Relaxed structures from a DFT study of C6H6 adsorbed on W(110)

They can include metastable forms and reference structures, such as a clean host or a free molecule. Learned potentials proposed many of the starting structures, and made any amorphous part.

A slab (C6H6W64), relaxed in rev-vdW-DF2 with the first 32 atoms held:
76
Lattice="10.9878 0 0 -3.6626 10.3594 0 0 0 22.5" pbc="T T F"
W 0 0 6
W 2.747 0 6
W 5.494 0 6
W 8.241 0 6
W -0.916 2.59 6
W 1.831 2.59 6
W 4.578 2.59 6
W 7.325 2.59 6
W -1.831 5.18 6
W 0.916 5.18 6
W 3.663 5.18 6
W 6.41 5.18 6
W -2.747 7.769 6
W 0 7.769 6
W 2.747 7.769 6
W 5.494 7.769 6
W 0.916 1.295 8.243
W 3.663 1.295 8.243
W 6.41 1.295 8.243
W 9.156 1.295 8.243
W 0 3.885 8.243
W 2.747 3.885 8.243
W 5.494 3.885 8.243
W 8.241 3.885 8.243
W -0.916 6.475 8.243
W 1.831 6.475 8.243
W 4.578 6.475 8.243
W 7.325 6.475 8.243
W -1.831 9.064 8.243
W 0.916 9.064 8.243
W 3.663 9.064 8.243
W 6.41 9.064 8.243
W 5.488 0.012 10.489
W -0.912 2.587 10.485
W 1.843 2.583 10.494
W 4.586 2.598 10.473
W 7.332 2.586 10.496
W -1.825 5.175 10.496
W 0.919 5.176 10.48
W 3.664 5.181 10.485
W 6.411 5.179 10.496
W -0.013 7.771 10.489
W 2.731 7.781 10.497
W 5.493 7.768 10.485
W 8.236 7.759 10.473
W -3.652 10.35 10.494
W -0.908 10.354 10.484
W 4.583 10.358 10.48
W 6.431 1.294 12.642
W 2.753 3.896 12.646
W 5.497 3.887 12.645
W -0.907 6.455 12.642
W 1.843 6.45 12.646
W 7.324 6.471 12.645
W 3.69 9.062 12.646
W 6.401 9.055 12.646
W 0.883 1.318 12.665
W 3.678 1.301 12.733
W 9.171 1.287 12.659
W 0.012 3.873 12.659
W 8.25 3.879 12.666
W 4.582 6.472 12.662
W -1.831 9.049 12.733
W 0.95 9.041 12.79
C 2.047 0.496 14.64
C 4.498 0.291 14.921
H 1.161 1.122 14.916
C 3.339 1.133 14.921
C -0.604 8.613 14.922
C -1.784 9.424 14.921
C 0.733 9.196 14.976
H 5.447 0.724 15.26
H -0.695 7.574 15.261
H 3.372 2.103 15.419
H -2.688 9.07 15.419
H 1.513 8.644 15.504

A slab (C6H6W64), relaxed in rev-vdW-DF2 with the first 32 atoms held:
76
Lattice="10.9878 0 0 -3.6626 10.3594 0 0 0 22.5" pbc="T T F"
W 0 0 6
W 2.747 0 6
W 5.494 0 6
W 8.241 0 6
W -0.916 2.59 6
W 1.831 2.59 6
W 4.578 2.59 6
W 7.325 2.59 6
W -1.831 5.18 6
W 0.916 5.18 6
W 3.663 5.18 6
W 6.41 5.18 6
W -2.747 7.769 6
W 0 7.769 6
W 2.747 7.769 6
W 5.494 7.769 6
W 0.916 1.295 8.243
W 3.663 1.295 8.243
W 6.41 1.295 8.243
W 9.156 1.295 8.243
W 0 3.885 8.243
W 2.747 3.885 8.243
W 5.494 3.885 8.243
W 8.241 3.885 8.243
W -0.916 6.475 8.243
W 1.831 6.475 8.243
W 4.578 6.475 8.243
W 7.325 6.475 8.243
W -1.831 9.064 8.243
W 0.916 9.064 8.243
W 3.663 9.064 8.243
W 6.41 9.064 8.243
W 5.502 0.008 10.473
W -0.909 2.585 10.496
W 1.834 2.586 10.48
W 4.579 2.591 10.485
W 7.326 2.589 10.496
W 0.902 5.181 10.489
W 3.647 5.191 10.497
W 6.408 5.178 10.485
W 9.151 5.169 10.473
W -2.736 7.76 10.494
W 0.008 7.764 10.484
W 2.741 7.781 10.489
W 5.498 7.768 10.48
W -3.659 10.357 10.485
W -0.904 10.352 10.494
W 4.584 10.355 10.496
W 3.668 1.305 12.647
W 6.412 1.297 12.645
W 0.008 3.865 12.642
W 2.759 3.86 12.646
W 8.239 3.881 12.644
W 4.605 6.472 12.646
W 7.316 6.465 12.646
W 3.683 9.063 12.642
W 0.927 1.283 12.659
W 9.165 1.289 12.666
W 5.497 3.882 12.662
W -0.916 6.459 12.734
W -1.866 9.087 12.665
W 0.93 9.069 12.733
W 6.423 9.057 12.659
W 1.865 6.451 12.791
C -0.707 8.257 14.641
C 0.312 6.018 14.92
C -0.872 6.825 14.922
C 1.745 8.06 14.924
H -1.596 8.88 14.915
C 0.583 8.899 14.921
C 1.647 6.605 14.977
H 0.225 4.978 15.258
H 2.691 8.497 15.264
H -1.774 6.467 15.421
H 0.612 9.868 15.419
H 2.428 6.057 15.506

A slab (C6H6W64), relaxed in rev-vdW-DF2 with the first 32 atoms held:
76
Lattice="10.9878 0 0 -3.6626 10.3594 0 0 0 22.5" pbc="T T F"
W 0 0 6
W 2.747 0 6
W 5.494 0 6
W 8.241 0 6
W -0.916 2.59 6
W 1.831 2.59 6
W 4.578 2.59 6
W 7.325 2.59 6
W -1.831 5.18 6
W 0.916 5.18 6
W 3.663 5.18 6
W 6.41 5.18 6
W -2.747 7.769 6
W 0 7.769 6
W 2.747 7.769 6
W 5.494 7.769 6
W 0.916 1.295 8.243
W 3.663 1.295 8.243
W 6.41 1.295 8.243
W 9.156 1.295 8.243
W 0 3.885 8.243
W 2.747 3.885 8.243
W 5.494 3.885 8.243
W 8.241 3.885 8.243
W -0.916 6.475 8.243
W 1.831 6.475 8.243
W 4.578 6.475 8.243
W 7.325 6.475 8.243
W -1.831 9.064 8.243
W 0.916 9.064 8.243
W 3.663 9.064 8.243
W 6.41 9.064 8.243
W 2.748 0 10.497
W 5.489 0.021 10.48
W 8.248 0.004 10.492
W 1.83 2.59 10.497
W 4.565 2.599 10.495
W 7.318 2.586 10.492
W 10.077 2.569 10.48
W 0.893 5.184 10.503
W 3.638 5.191 10.502
W 6.4 5.182 10.477
W 9.149 5.162 10.465
W -2.722 7.758 10.502
W 0.023 7.766 10.503
W 2.754 7.787 10.465
W 5.503 7.767 10.477
W -3.65 10.35 10.495
W 8.194 3.859 12.615
W 7.307 6.448 12.649
W 4.596 6.501 12.649
W 3.708 9.09 12.615
W 0.923 1.282 12.667
W 3.655 1.308 12.666
W 6.403 1.302 12.66
W 9.162 1.288 12.659
W -0.026 3.843 12.65
W 2.759 3.894 12.684
W 5.471 3.899 12.661
W -1.843 9.055 12.685
W 0.942 9.107 12.65
W 6.432 9.05 12.661
W -0.985 6.427 12.769
W 1.901 6.522 12.769
C -0.078 5.165 14.653
C 0.991 7.783 14.655
C 1.392 5.346 14.798
C -0.479 7.601 14.797
H -0.466 4.173 14.972
C -0.972 6.271 14.989
C 1.885 6.676 14.99
H 1.378 8.774 14.975
H 1.97 4.511 15.218
H -1.057 8.437 15.217
H -1.931 6.088 15.469
H 2.844 6.861 15.469

A slab (C6H6W64), relaxed in rev-vdW-DF2 with the first 32 atoms held:
76
Lattice="10.9878 0 0 -3.6626 10.3594 0 0 0 22.5" pbc="T T F"
W 0 0 6
W 2.747 0 6
W 5.494 0 6
W 8.241 0 6
W -0.916 2.59 6
W 1.831 2.59 6
W 4.578 2.59 6
W 7.325 2.59 6
W -1.831 5.18 6
W 0.916 5.18 6
W 3.663 5.18 6
W 6.41 5.18 6
W -2.747 7.769 6
W 0 7.769 6
W 2.747 7.769 6
W 5.494 7.769 6
W 0.916 1.295 8.243
W 3.663 1.295 8.243
W 6.41 1.295 8.243
W 9.156 1.295 8.243
W 0 3.885 8.243
W 2.747 3.885 8.243
W 5.494 3.885 8.243
W 8.241 3.885 8.243
W -0.916 6.475 8.243
W 1.831 6.475 8.243
W 4.578 6.475 8.243
W 7.325 6.475 8.243
W -1.831 9.064 8.243
W 0.916 9.064 8.243
W 3.663 9.064 8.243
W 6.41 9.064 8.243
W 0.003 0.005 10.478
W 1.831 2.59 10.499
W 4.582 2.585 10.491
W 7.325 2.59 10.47
W 10.068 2.595 10.49
W 0.91 5.182 10.49
W 3.659 5.175 10.478
W 6.395 5.187 10.495
W 9.143 5.189 10.486
W 0 7.769 10.47
W 2.759 7.759 10.495
W 5.494 7.769 10.486
W 8.229 7.781 10.495
W 1.845 10.35 10.487
W -0.91 10.357 10.491
W 4.592 10.351 10.495
W 6.422 1.295 12.649
W 9.164 1.345 12.626
W 5.487 3.835 12.627
W 8.228 3.884 12.648
W -0.919 6.487 12.648
W 1.787 6.451 12.626
W -1.786 9.087 12.627
W 0.919 9.052 12.649
W 0.923 1.306 12.653
W 3.663 1.294 12.666
W -0.001 3.885 12.666
W 2.739 3.874 12.653
W 7.334 6.468 12.7
W 3.655 9.07 12.7
W 4.555 6.441 12.771
W 6.434 9.097 12.771
C 6.088 6.457 14.831
C 6.93 7.647 14.83
C 4.059 7.89 14.829
C 4.902 9.082 14.829
C 4.653 6.578 14.976
C 6.338 8.96 14.976
H 6.528 5.526 15.197
H 7.954 7.544 15.197
H 3.037 7.994 15.2
H 4.463 10.012 15.2
H 4.106 5.803 15.512
H 6.885 9.734 15.512
